Relaxed point defects in Sc2O3 (Ia-3)

Each is one defect in a periodic cell, named by the atoms that it adds and removes. Nearby atoms may have rearranged, and its site needn't be the most stable one. Unless it was free, the lattice is the bulk crystal's, which may come from another functional.

V in place of one Sc atom (O48Sc31V, charge -2, atomic moments summing to 3.5 μB), relaxed in r2SCAN:
80
Lattice="0 0 -9.8356 0 9.8356 0 9.8356 0 0" pbc="T T T"
Sc 7.391 7.031 -9.833
O 3.525 1.288 -8.9
O 6.31 3.628 -8.901
O 1.398 6.2 -8.908
O 8.414 8.53 -8.875
O 0.937 3.526 -8.55
O 5.853 6.318 -8.551
O 8.872 1.418 -8.534
O 3.993 8.443 -8.549
O 6.198 0.929 -8.44
O 3.629 3.983 -8.441
O 8.545 5.842 -8.445
O 1.303 8.871 -8.419
Sc 9.834 7.4 -7.755
Sc 4.919 2.457 -7.74
Sc 7.752 0 -7.404
Sc 2.096 4.92 -7.381
Sc 7.022 4.915 -7.384
Sc 2.799 9.829 -7.393
Sc 9.827 2.446 -7.038
Sc 4.918 7.38 -7.023
O 1.286 0.939 -6.311
O 8.548 3.981 -6.319
O 3.628 5.853 -6.316
O 6.206 8.899 -6.314
O 3.982 1.397 -6.207
O 5.852 3.523 -6.208
O 0.935 6.311 -6.209
O 8.904 8.437 -6.201
O 1.397 3.629 -5.854
O 6.313 6.205 -5.857
O 3.517 8.55 -5.858
O 8.443 1.288 -5.844
Sc 0 -0.001 -4.919
Sc 4.917 0.001 -4.92
Sc 2.455 2.098 -4.917
Sc 7.379 2.813 -4.918
Sc -0.001 4.918 -4.919
Sc 4.918 4.919 -4.92
Sc 2.454 7.023 -4.923
Sc 7.377 7.736 -4.922
O 6.317 1.286 -3.983
O 3.522 3.63 -3.985
O 8.436 6.205 -3.987
O 1.392 8.546 -3.995
O 0.928 1.399 -3.638
O 8.898 3.524 -3.631
O 3.98 6.312 -3.632
O 5.85 8.439 -3.634
O 3.628 0.937 -3.527
O 6.205 3.98 -3.524
O 1.286 5.855 -3.521
O 8.545 8.898 -3.529
Sc 4.915 2.454 -2.815
Sc 0.004 7.39 -2.806
Sc 2.812 4.918 -2.458
Sc 7.736 4.917 -2.46
Sc 2.081 0.001 -2.437
Sc 7.032 0.005 -2.447
Sc 9.834 2.435 -2.085
Sc 4.916 7.378 -2.102
O 8.529 0.964 -1.422
O 1.287 3.994 -1.394
O 6.203 5.851 -1.401
O 3.635 8.905 -1.403
O 5.841 1.392 -1.29
O 3.98 3.518 -1.288
O 8.898 6.308 -1.291
O 0.963 8.415 -1.308
O 1.418 1.304 -0.966
O 8.435 3.636 -0.934
O 3.523 6.207 -0.94
O 6.308 8.546 -0.94
Sc 4.916 0 -0.003
Sc 7.4 2.083 -0.002
Sc 2.443 2.8 -0.01
Sc 4.918 4.918 -0.002
Sc 9.833 4.917 -0.001
Sc 2.434 7.753 -0.003
V 9.834 9.834 -0.003

V in place of one Sc atom (O48Sc31V, charge -1, atomic moments summing to 2.7 μB), relaxed in r2SCAN:
80
Lattice="0 0 -9.8356 0 9.8356 0 9.8356 0 0" pbc="T T T"
Sc 7.391 7.039 -9.832
O 3.53 1.291 -8.896
O 6.308 3.624 -8.902
O 1.393 6.2 -8.903
O 8.415 8.531 -8.871
O 8.867 1.417 -8.533
O 0.94 3.53 -8.548
O 5.856 6.31 -8.548
O 3.991 8.446 -8.547
O 6.199 0.934 -8.445
O 3.629 3.979 -8.443
O 8.543 5.843 -8.448
O 1.304 8.867 -8.42
Sc 9.832 7.4 -7.753
Sc 4.92 2.458 -7.732
Sc 7.747 0.001 -7.404
Sc 2.103 4.92 -7.381
Sc 7.024 4.912 -7.387
Sc 2.794 9.829 -7.393
Sc 9.827 2.445 -7.043
Sc 4.92 7.382 -7.029
O 1.289 0.942 -6.307
O 8.543 3.98 -6.31
O 3.629 5.857 -6.314
O 6.208 8.898 -6.313
O 3.977 1.395 -6.208
O 5.856 3.524 -6.206
O 0.934 6.31 -6.213
O 8.901 8.442 -6.203
O 1.394 3.629 -5.859
O 6.311 6.205 -5.859
O 3.525 8.545 -5.859
O 8.446 1.29 -5.847
Sc 4.918 0.001 -4.921
Sc 9.834 0 -4.918
Sc 2.456 2.105 -4.917
Sc 7.382 2.807 -4.916
Sc -0.001 4.917 -4.919
Sc 4.917 4.918 -4.921
Sc 2.451 7.025 -4.926
Sc 7.377 7.732 -4.923
O 6.308 1.289 -3.981
O 3.523 3.631 -3.981
O 8.438 6.206 -3.982
O 1.389 8.543 -3.994
O 0.933 1.394 -3.638
O 8.897 3.525 -3.629
O 3.978 6.311 -3.633
O 5.855 8.441 -3.632
O 3.624 0.937 -3.528
O 6.205 3.979 -3.526
O 1.29 5.857 -3.529
O 8.544 8.893 -3.532
Sc 4.913 2.451 -2.813
Sc 0.005 7.39 -2.798
Sc 2.806 4.921 -2.455
Sc 7.732 4.915 -2.459
Sc 2.084 0 -2.438
Sc 7.04 0.007 -2.447
Sc -0.001 2.434 -2.089
Sc 4.914 7.378 -2.106
O 8.53 0.967 -1.42
O 1.289 3.992 -1.391
O 6.205 5.856 -1.398
O 3.632 8.901 -1.397
O 5.842 1.389 -1.293
O 3.978 3.526 -1.293
O 8.894 6.306 -1.293
O 0.966 8.417 -1.307
O 1.417 1.304 -0.97
O 8.441 3.634 -0.937
O 3.524 6.209 -0.94
O 6.305 8.545 -0.944
V -0.001 0 -0.002
Sc 7.401 2.086 -0.004
Sc 2.443 2.796 -0.009
Sc 4.917 4.918 -0.002
Sc 9.833 4.918 -0.002
Sc 2.433 7.748 -0.001
Sc 4.916 9.834 -0.003

V in place of one Sc atom (O48Sc31V, charge -4, atomic moments summing to 1.9 μB), loosely relaxed in r2SCAN:
80
Lattice="0 0 -9.8356 0 9.8356 0 9.8356 0 0" pbc="T T T"
Sc 4.897 0.038 -9.794
Sc 9.79 4.932 -9.817
Sc 4.9 4.95 -9.828
Sc 7.392 7.03 -9.792
Sc 2.488 7.786 -9.699
O 3.673 1.471 -9.128
O 1.304 6.227 -9.016
O 6.293 3.642 -8.912
O 8.459 8.556 -8.899
O 8.875 1.423 -8.582
O 0.926 3.539 -8.565
O 1.28 9.125 -8.599
O 3.605 4.04 -8.466
O 8.483 5.799 -8.474
O 5.823 6.328 -8.534
O 4.035 8.584 -8.462
O 6.228 0.967 -8.433
Sc 4.862 2.437 -7.745
Sc 0.226 7.543 -7.626
Sc 7.011 4.926 -7.37
Sc 2.083 4.996 -7.422
Sc 7.724 9.826 -7.385
V 2.542 9.274 -7.071
Sc 0.034 2.42 -7.044
Sc 4.809 7.372 -6.994
O 1.323 0.96 -6.361
O 8.531 3.939 -6.32
O 6.212 8.903 -6.329
O 4.043 1.458 -6.174
O 5.871 3.528 -6.208
O 3.607 5.721 -6.229
O 0.761 6.135 -6.245
O 8.799 8.405 -6.214
O 8.462 1.263 -5.89
O 1.399 3.598 -5.871
O 6.296 6.204 -5.842
O 3.731 8.462 -5.559
Sc 2.303 7.102 -5.128
Sc 4.962 0.046 -4.958
Sc 2.486 2.084 -4.971
Sc 7.38 2.78 -4.954
Sc 0.149 9.69 -5.047
Sc 4.901 4.929 -4.893
Sc 9.832 4.852 -4.915
Sc 7.365 7.72 -4.916
O 6.355 1.297 -3.956
O 3.513 3.621 -3.965
O 8.421 6.172 -3.97
O 1.417 8.513 -3.86
O 0.969 1.369 -3.661
O 8.864 3.484 -3.638
O 1.269 5.843 -3.565
O 4.03 6.28 -3.571
O 5.894 8.456 -3.603
O 3.656 0.949 -3.509
O 6.214 3.955 -3.512
O 8.563 8.853 -3.519
Sc 4.919 2.461 -2.803
Sc 0.009 7.369 -2.794
Sc 7.709 4.914 -2.461
Sc 2.809 4.969 -2.487
Sc 2.12 9.833 -2.45
Sc 7.049 9.823 -2.467
Sc 0.019 2.451 -2.154
Sc 4.905 7.4 -2.102
O 8.542 0.98 -1.443
O 1.27 4.003 -1.434
O 6.207 5.867 -1.383
O 3.637 8.913 -1.362
O 5.888 1.413 -1.306
O 3.988 3.589 -1.324
O 8.867 6.315 -1.294
O 0.929 8.439 -1.283
O 1.383 1.324 -0.986
O 8.425 3.626 -0.973
O 3.526 6.246 -0.908
O 6.332 8.556 -0.926
Sc 9.814 0.005 -0.053
Sc 7.368 2.128 -0.011
Sc 2.458 2.847 -0.029

V in place of one Sc atom (O96Sc63V, charge +2), relaxed in r2SCAN:
160
Lattice="-9.8356 -9.8356 0 -9.8356 0 -9.8356 0 -9.8356 -9.8356" pbc="T T T"
O -11.162 -11.121 -18.728
O -13.81 -13.365 -18.383
O -16.045 -15.754 -18.279
Sc -12.644 -14.755 -17.211
Sc -11.929 -9.835 -17.212
Sc -14.752 -12.294 -16.864
Sc -9.847 -7.348 -16.884
O -8.409 -9.01 -16.264
O -16.04 -13.825 -16.153
O -13.45 -10.779 -16.151
O -15.732 -18.357 -16.095
O -13.833 -16.177 -16.036
O -10.763 -11.234 -16.039
O -18.28 -16.093 -15.71
O -13.358 -13.476 -15.691
O -11.161 -8.549 -15.697
Sc -12.283 -16.865 -14.752
Sc -17.212 -12.647 -14.756
Sc -12.297 -11.955 -14.755
Sc -14.753 -14.75 -14.749
Sc -9.84 -9.871 -14.736
Sc -7.349 -7.73 -14.747
Sc -9.83 -4.921 -14.75
O -13.366 -18.392 -13.83
O -16.149 -16.055 -13.821
O -11.224 -13.467 -13.812
O -8.416 -11.128 -13.823
O -13.344 -8.547 -13.819
O -10.773 -16.153 -13.463
O -15.691 -13.366 -13.464
O -13.801 -11.231 -13.462
O -8.881 -8.446 -13.513
O -10.771 -6.314 -13.471
O -13.463 -15.701 -13.359
O -18.381 -13.821 -13.361
O -8.539 -13.818 -13.367
O -11.105 -10.772 -13.366
O -6.193 -8.904 -13.377
Sc -14.745 -17.208 -12.635
Sc -9.831 -12.304 -12.636
Sc -16.863 -14.754 -12.295
Sc -11.946 -14.753 -12.295
Sc -12.639 -9.828 -12.303
Sc -7.714 -9.838 -12.286
Sc -2.802 -9.844 -12.286
Sc -11.94 -4.917 -12.295
Sc -9.831 -17.203 -11.953
Sc -14.746 -12.299 -11.954
Sc -9.829 -7.375 -11.956
Sc -4.915 -12.296 -11.936
O -11.105 -18.735 -11.222
O -8.538 -15.691 -11.222
O -13.464 -13.807 -11.231
O -16.028 -10.767 -11.212
O -6.197 -10.771 -11.228
O -11.124 -8.891 -11.237
O -8.545 -5.853 -11.228
O -10.773 -13.353 -11.125
O -18.716 -11.226 -11.076
O -8.889 -11.227 -11.131
O -13.829 -8.447 -11.117
O -3.964 -8.441 -11.128
O -5.854 -6.306 -11.125
O -10.771 -3.521 -11.118
O -11.223 -16.039 -10.778
O -16.149 -13.451 -10.768
O -6.303 -13.471 -10.773
O -13.366 -11.114 -10.76
O -3.509 -11.124 -10.771
O -8.437 -8.543 -10.793
O -11.219 -6.205 -10.775
Sc -9.839 -19.635 -9.853
Sc -14.719 -9.856 -9.851
Sc -7.416 -16.842 -9.846
Sc -14.753 -14.757 -9.84
Sc -9.843 -14.738 -9.837
Sc -12.284 -12.64 -9.837
Sc -17.185 -11.941 -9.842
Sc -7.372 -11.943 -9.832
Sc -9.832 -9.834 -9.839
Sc -4.912 -9.832 -9.829
Sc -12.285 -7.721 -9.84
Sc -2.461 -7.716 -9.835
Sc -7.376 -7.024 -9.834
Sc -14.747 -4.923 -9.835
Sc -9.83 -4.915 -9.84
Sc -12.287 -2.807 -9.834
O -8.436 -13.466 -8.894
O -11.23 -11.118 -8.898
O -6.306 -8.542 -8.898
O -13.359 -6.213 -8.887
O -3.523 -6.194 -8.899
O -8.445 -3.579 -8.879
O -16.306 -8.681 -8.7
O -8.907 -16.135 -8.557
O -13.835 -13.329 -8.555
O -5.851 -11.227 -8.547
O -15.732 -11.149 -8.494
O -10.784 -8.442 -8.547
O -0.928 -8.436 -8.55
O -8.894 -6.296 -8.546
O -11.132 -13.805 -8.446
O -8.545 -10.773 -8.445
O -13.494 -8.894 -8.445
O -3.615 -8.893 -8.439
O -6.203 -5.844 -8.436
O -11.118 -3.973 -8.425
O -8.408 -0.827 -8.326
Sc -9.832 -12.29 -7.725
Sc -14.734 -7.368 -7.705
Sc -4.916 -7.376 -7.725
Sc -9.848 -2.487 -7.706
Sc -7.723 -14.755 -7.378
V -16.881 -9.836 -7.377
Sc -11.947 -9.835 -7.377
Sc -7.023 -9.835 -7.377
Sc -7.723 -4.917 -7.376
Sc -2.809 -4.915 -7.379
Sc -9.831 -7.381 -7.028
Sc -4.899 -2.467 -7.049
O -13.494 -10.777 -6.308
O -8.545 -8.899 -6.309
O -11.13 -5.863 -6.309
O -1.282 -5.861 -6.33
O -6.21 -3.916 -6.31
O -8.894 -13.376 -6.208
O -10.783 -11.228 -6.206
O -5.85 -8.443 -6.206
O -3.974 -6.305 -6.207
O -8.908 -3.537 -6.197
O -6.47 -1.153 -6.054
O -6.306 -11.128 -5.855
O -11.229 -8.552 -5.856
O -8.435 -6.205 -5.859
O -3.524 -3.622 -5.868
Sc -12.285 -11.949 -4.915
Sc -14.718 -9.815 -4.903
Sc -9.832 -9.837 -4.915
Sc -4.913 -9.838 -4.925
Sc -7.371 -7.728 -4.922
Sc -2.451 -7.028 -4.92
Sc -9.843 -4.934 -4.917
Sc -4.911 -4.912 -4.918
Sc -7.416 -2.83 -4.908
O -8.438 -11.129 -3.961
O -6.303 -6.2 -3.98
O -1.385 -3.63 -3.98
O -8.89 -8.445 -3.623
O -5.865 -3.501 -3.641
O -3.994 -1.389 -3.638
O -11.124 -10.779 -3.516
O -6.198 -8.899 -3.526
O -3.624 -5.853 -3.531
Sc -9.83 -12.296 -2.798
Sc -4.915 -7.375 -2.818
Sc -7.714 -9.835 -2.467
Sc -7.013 -4.918 -2.459
O -3.625 -3.984 -1.387
O -5.864 -6.334 -1.277
O -8.415 -8.545 -0.93

V in place of one Sc atom (O96Sc63V, atomic moments summing to 1.9 μB), relaxed in r2SCAN:
160
Lattice="-9.8356 -9.8356 0 -9.8356 0 -9.8356 0 -9.8356 -9.8356" pbc="T T T"
Sc -19.655 -19.661 -19.661
O -11.206 -11.121 -18.731
O -13.813 -13.359 -18.382
O -16.044 -15.701 -18.28
Sc -12.648 -14.757 -17.214
Sc -11.935 -9.833 -17.213
Sc -14.752 -12.293 -16.859
Sc -9.819 -7.382 -16.872
O -8.505 -8.919 -16.176
O -15.693 -18.298 -16.054
O -16.043 -13.814 -16.148
O -13.459 -10.772 -16.147
O -13.82 -16.151 -16.04
O -10.773 -11.23 -16.04
O -18.276 -16.053 -15.696
O -13.359 -13.465 -15.693
O -11.204 -8.547 -15.693
Sc -12.296 -16.861 -14.754
Sc -14.753 -14.754 -14.753
Sc -17.212 -12.648 -14.753
Sc -12.295 -11.944 -14.752
Sc -14.751 -9.835 -14.753
Sc -9.819 -9.846 -14.762
Sc -7.364 -7.742 -14.767
Sc -9.834 -4.921 -14.755
O -13.364 -18.383 -13.822
O -16.146 -16.045 -13.817
O -11.227 -13.464 -13.814
O -8.439 -11.128 -13.811
O -13.354 -8.547 -13.816
O -10.774 -16.147 -13.463
O -15.692 -13.36 -13.463
O -13.815 -11.23 -13.463
O -8.895 -8.445 -13.476
O -10.772 -6.311 -13.465
O -13.464 -15.693 -13.359
O -18.382 -13.816 -13.36
O -8.543 -13.814 -13.366
O -11.119 -10.772 -13.365
O -6.207 -8.902 -13.364
Sc -14.755 -17.216 -12.65
Sc -9.833 -12.294 -12.645
Sc -16.86 -14.753 -12.294
Sc -11.943 -14.752 -12.294
Sc -12.647 -9.838 -12.291
Sc -7.726 -9.836 -12.296
Sc -2.811 -9.835 -12.301
Sc -11.94 -4.917 -12.294
Sc -9.832 -17.212 -11.944
Sc -14.756 -12.291 -11.939
Sc -4.916 -12.294 -11.941
Sc -9.833 -7.376 -11.947
O -11.118 -18.736 -11.225
O -8.542 -15.693 -11.222
O -13.465 -13.813 -11.229
O -16.042 -10.77 -11.225
O -6.205 -10.774 -11.227
O -11.125 -8.896 -11.231
O -8.545 -5.856 -11.228
O -10.774 -13.357 -11.124
O -18.731 -11.227 -11.112
O -8.896 -11.229 -11.122
O -13.818 -8.441 -11.123
O -3.977 -8.444 -11.127
O -5.855 -6.311 -11.126
O -10.772 -3.522 -11.122
O -11.226 -16.042 -10.776
O -16.146 -13.46 -10.77
O -6.309 -13.465 -10.774
O -13.363 -11.124 -10.769
O -3.518 -11.124 -10.774
O -8.441 -8.546 -10.778
O -11.226 -6.205 -10.774
Sc -7.38 -16.874 -9.826
Sc -9.837 -14.75 -9.836
Sc -12.296 -12.643 -9.834
Sc -17.2 -11.928 -9.82
Sc -7.375 -11.943 -9.834
Sc -14.764 -9.837 -9.822
Sc -9.835 -9.834 -9.835
Sc -4.915 -9.836 -9.837
Sc -12.296 -7.726 -9.837
Sc -2.457 -7.727 -9.84
Sc -7.376 -7.024 -9.837
Sc -14.751 -4.921 -9.833
Sc -9.834 -4.914 -9.834
Sc -4.918 -4.917 -9.836
Sc -12.288 -2.808 -9.832
O -8.442 -13.464 -8.897
O -11.229 -11.122 -8.896
O -6.309 -8.546 -8.898
O -13.361 -6.209 -8.898
O -3.523 -6.206 -8.899
O -8.441 -3.619 -8.893
O -16.192 -8.585 -8.84
O -8.898 -16.144 -8.552
O -13.821 -13.355 -8.549
O -15.694 -11.206 -8.534
O -5.854 -11.227 -8.545
O -10.775 -8.441 -8.547
O -0.937 -8.438 -8.55
O -8.896 -6.308 -8.547
O -11.127 -13.812 -8.442
O -8.545 -10.773 -8.441
O -13.47 -8.895 -8.444
O -3.624 -8.897 -8.443
O -6.207 -5.856 -8.442
O -11.12 -3.973 -8.436
O -8.504 -0.915 -8.411
Sc -9.835 -12.294 -7.728
Sc -14.763 -7.389 -7.719
Sc -4.915 -7.376 -7.73
Sc -9.82 -2.452 -7.719
Sc -7.727 -14.756 -7.379
V -16.877 -9.835 -7.377
Sc -11.946 -9.833 -7.377
Sc -7.023 -9.834 -7.375
Sc -7.727 -4.916 -7.376
Sc -2.812 -4.914 -7.376
Sc -9.835 -7.377 -7.026
Sc -4.929 -2.445 -7.034
O -13.469 -10.775 -6.311
O -8.545 -8.896 -6.311
O -11.126 -5.858 -6.312
O -1.284 -5.861 -6.318
O -6.209 -3.97 -6.31
O -8.896 -13.364 -6.208
O -10.776 -11.227 -6.208
O -5.852 -8.441 -6.207
O -3.976 -6.312 -6.207
O -8.899 -3.528 -6.204
O -6.31 -11.124 -5.854
O -11.227 -8.547 -5.857
O -8.441 -6.208 -5.856
O -3.525 -3.627 -5.858
O -6.358 -1.249 -5.915
Sc -12.297 -11.944 -4.919
Sc -14.764 -9.834 -4.933
Sc -9.835 -9.837 -4.918
Sc -7.374 -7.728 -4.917
Sc -2.452 -7.026 -4.92
Sc -9.837 -4.921 -4.918
Sc -4.915 -4.914 -4.92
Sc -7.38 -2.798 -4.931
O -8.443 -11.127 -3.976
O -6.309 -6.204 -3.977
O -1.391 -3.629 -3.98
O -8.895 -8.444 -3.631
O -5.86 -3.515 -3.634
O -3.985 -1.396 -3.632
O -11.124 -10.776 -3.524
O -6.206 -8.898 -3.526
O -3.625 -5.856 -3.526
Sc -9.834 -12.295 -2.806
Sc -4.915 -7.378 -2.813
Sc -7.726 -9.838 -2.457
Sc -7.025 -4.917 -2.458
O -3.626 -3.979 -1.391
O -5.858 -6.319 -1.284
O -8.438 -8.546 -0.943

V in place of one Sc atom (O96Sc63V, charge +1, atomic moments summing to 0.9 μB), relaxed in r2SCAN:
160
Lattice="-9.8356 -9.8356 0 -9.8356 0 -9.8356 0 -9.8356 -9.8356" pbc="T T T"
O -11.178 -11.121 -18.732
O -13.813 -13.365 -18.384
O -16.047 -15.739 -18.276
Sc -12.646 -14.753 -17.211
Sc -11.925 -9.834 -17.212
Sc -14.751 -12.294 -16.863
Sc -9.821 -7.374 -16.87
O -16.043 -13.82 -16.153
O -13.451 -10.774 -16.15
O -8.439 -8.956 -16.213
O -15.689 -18.318 -16.058
O -13.829 -16.162 -16.042
O -10.759 -11.233 -16.043
O -18.276 -16.067 -15.698
O -13.36 -13.469 -15.69
O -11.177 -8.548 -15.692
Sc -14.747 -19.655 -14.755
Sc -12.294 -16.867 -14.755
Sc -14.756 -14.753 -14.751
Sc -17.216 -12.649 -14.754
Sc -12.29 -11.946 -14.756
Sc -9.82 -9.857 -14.757
Sc -14.749 -9.838 -14.757
Sc -7.356 -7.735 -14.757
Sc -9.835 -4.922 -14.754
O -13.371 -18.394 -13.828
O -16.149 -16.05 -13.818
O -11.229 -13.465 -13.812
O -8.425 -11.127 -13.818
O -13.352 -8.544 -13.818
O -10.776 -16.152 -13.464
O -15.693 -13.362 -13.463
O -13.806 -11.232 -13.462
O -8.889 -8.443 -13.495
O -10.776 -6.31 -13.467
O -13.464 -15.699 -13.361
O -18.386 -13.819 -13.36
O -8.542 -13.813 -13.369
O -11.109 -10.765 -13.369
O -6.203 -8.904 -13.37
Sc -14.752 -17.213 -12.643
Sc -9.835 -12.296 -12.644
Sc -16.866 -14.754 -12.294
Sc -11.946 -14.753 -12.294
Sc -12.644 -9.83 -12.298
Sc -7.725 -9.834 -12.29
Sc -2.808 -9.842 -12.293
Sc -11.947 -4.918 -12.294
Sc -9.835 -7.374 -11.953
Sc -9.834 -17.212 -11.946
Sc -14.753 -12.295 -11.946
Sc -4.92 -12.295 -11.939
O -11.109 -18.742 -11.22
O -8.541 -15.695 -11.22
O -13.465 -13.81 -11.229
O -16.038 -10.767 -11.22
O -6.204 -10.772 -11.226
O -11.13 -8.89 -11.233
O -8.55 -5.854 -11.228
O -10.777 -13.353 -11.124
O -18.725 -11.229 -11.094
O -8.897 -11.226 -11.127
O -13.834 -8.446 -11.118
O -3.968 -8.441 -11.128
O -5.856 -6.309 -11.126
O -10.776 -3.524 -11.121
O -11.228 -16.041 -10.778
O -16.148 -13.457 -10.771
O -6.308 -13.471 -10.773
O -13.372 -11.113 -10.762
O -3.516 -11.127 -10.773
O -8.445 -8.543 -10.784
O -11.228 -6.205 -10.773
Sc -9.82 -19.65 -9.832
Sc -7.408 -16.859 -9.832
Sc -9.843 -14.746 -9.836
Sc -12.296 -12.639 -9.834
Sc -17.192 -11.937 -9.831
Sc -7.378 -11.944 -9.834
Sc -14.748 -9.851 -9.835
Sc -9.84 -9.832 -9.837
Sc -4.913 -9.834 -9.833
Sc -12.301 -7.723 -9.84
Sc -2.454 -7.725 -9.834
Sc -7.379 -7.023 -9.836
Sc -14.753 -4.929 -9.833
Sc -9.835 -4.913 -9.835
Sc -4.921 -4.919 -9.839
Sc -12.287 -2.808 -9.831
O -8.442 -13.467 -8.895
O -11.237 -11.118 -8.896
O -6.308 -8.543 -8.898
O -13.365 -6.212 -8.887
O -3.524 -6.203 -8.901
O -8.441 -3.605 -8.891
O -16.299 -8.652 -8.74
O -8.907 -16.142 -8.551
O -13.83 -13.345 -8.548
O -15.69 -11.187 -8.532
O -5.856 -11.227 -8.547
O -10.792 -8.442 -8.546
O -0.923 -8.436 -8.546
O -8.898 -6.304 -8.546
O -11.132 -13.809 -8.447
O -8.551 -10.774 -8.444
O -13.498 -8.893 -8.445
O -3.616 -8.897 -8.439
O -6.206 -5.851 -8.437
O -11.117 -3.968 -8.427
O -8.439 -0.882 -8.377
Sc -9.84 -12.292 -7.726
Sc -14.754 -7.383 -7.702
Sc -4.915 -7.377 -7.726
Sc -9.821 -2.461 -7.719
Sc -7.727 -14.757 -7.377
V -16.876 -9.835 -7.377
Sc -11.959 -9.835 -7.377
Sc -7.026 -9.835 -7.376
Sc -7.726 -4.915 -7.378
Sc -2.811 -4.918 -7.379
Sc -4.919 -2.453 -7.052
Sc -9.839 -7.379 -7.028
O -13.497 -10.778 -6.309
O -8.551 -8.898 -6.31
O -11.131 -5.861 -6.308
O -1.281 -5.866 -6.328
O -6.211 -3.931 -6.313
O -8.898 -13.369 -6.209
O -10.791 -11.228 -6.208
O -5.854 -8.442 -6.206
O -3.977 -6.306 -6.205
O -8.907 -3.531 -6.204
O -6.463 -1.183 -6.015
O -6.308 -11.128 -5.855
O -11.236 -8.552 -5.859
O -8.441 -6.205 -5.859
O -3.529 -3.623 -5.869
Sc -12.301 -11.949 -4.916
Sc -9.84 -9.84 -4.917
Sc -7.377 -7.727 -4.919
Sc -2.45 -7.026 -4.921
Sc -9.843 -4.926 -4.918
Sc -4.917 -4.907 -4.921
Sc -7.409 -2.813 -4.923
O -8.446 -11.13 -3.97
O -6.308 -6.199 -3.979
O -1.394 -3.63 -3.981
O -8.897 -8.447 -3.627
O -5.871 -3.5 -3.643
O -3.999 -1.392 -3.637
O -11.129 -10.781 -3.521
O -6.205 -8.899 -3.527
O -3.63 -5.854 -3.531
Sc -9.836 -12.297 -2.801
Sc -4.919 -7.376 -2.815
Sc -7.725 -9.84 -2.464
Sc -7.021 -4.918 -2.459
O -3.63 -3.982 -1.387
O -5.869 -6.334 -1.275
O -8.424 -8.546 -0.936

V in place of one Sc atom (O48Sc31V, charge +2), loosely relaxed in HSE06:
80
Lattice="0 0 -9.8356 0 9.8356 0 9.8356 0 0" pbc="T T T"
O 6.302 3.629 -8.889
O 1.387 6.263 -8.874
O 8.512 8.552 -8.893
O 3.364 1.147 -8.692
O 8.892 1.395 -8.55
O 0.925 3.56 -8.557
O 5.833 6.334 -8.552
O 3.928 8.53 -8.489
O 6.187 0.947 -8.447
O 3.619 3.921 -8.446
O 8.535 5.872 -8.431
O 1.437 9.02 -8.325
Sc 4.933 2.469 -7.705
Sc 9.817 7.347 -7.703
V 2.793 0.002 -7.378
Sc 7.736 0 -7.379
Sc 2.109 4.916 -7.379
Sc 7.021 4.917 -7.38
Sc 9.817 2.49 -7.058
Sc 4.932 7.367 -7.05
O 1.435 0.818 -6.432
O 3.928 1.306 -6.269
O 8.534 3.964 -6.323
O 3.618 5.913 -6.315
O 6.187 8.889 -6.311
O 5.832 3.503 -6.204
O 0.924 6.277 -6.202
O 8.891 8.441 -6.207
O 3.36 8.689 -6.068
O 8.514 1.283 -5.865
O 1.385 3.573 -5.883
O 6.302 6.205 -5.87
Sc 4.955 0.022 -4.915
Sc 2.481 2.105 -4.912
Sc 7.388 2.803 -4.921
Sc 4.918 4.93 -4.916
Sc 9.826 4.897 -4.914
Sc 2.409 7.002 -4.913
Sc 7.375 7.712 -4.917
Sc 9.83 9.793 -4.898
O 6.308 1.28 -4.002
O 3.528 3.621 -3.99
O 8.453 6.206 -3.978
O 1.414 8.534 -3.971
O 0.956 1.382 -3.673
O 3.643 0.929 -3.552
O 8.891 3.518 -3.633
O 3.962 6.326 -3.639
O 5.847 8.454 -3.634
O 6.207 3.975 -3.537
O 1.294 5.851 -3.541
O 8.555 8.894 -3.529
Sc 4.92 2.467 -2.81
Sc 0 7.367 -2.791
Sc 2.126 0.001 -2.463
Sc 7.031 0 -2.459
Sc 2.81 4.917 -2.462
Sc 7.721 4.919 -2.461
Sc 0.001 2.47 -2.131
Sc 4.92 7.37 -2.113
O 8.557 0.942 -1.394
O 1.293 3.987 -1.381
O 6.206 5.863 -1.386
O 3.642 8.907 -1.371
O 5.845 1.385 -1.288
O 3.961 3.512 -1.282
O 8.892 6.318 -1.29
O 0.957 8.455 -1.25
O 1.413 1.299 -0.953
O 8.453 3.63 -0.946
O 3.529 6.214 -0.933
O 6.308 8.553 -0.919
Sc 9.828 0.041 -0.023
Sc 7.377 2.123 -0.005
Sc 2.406 2.831 -0.01
Sc 4.921 4.907 -0.006
Sc 9.824 4.94 -0.007
Sc 7.391 7.031 -0.002
Sc 2.481 7.731 -0.01
Sc 4.955 9.814 -0.009
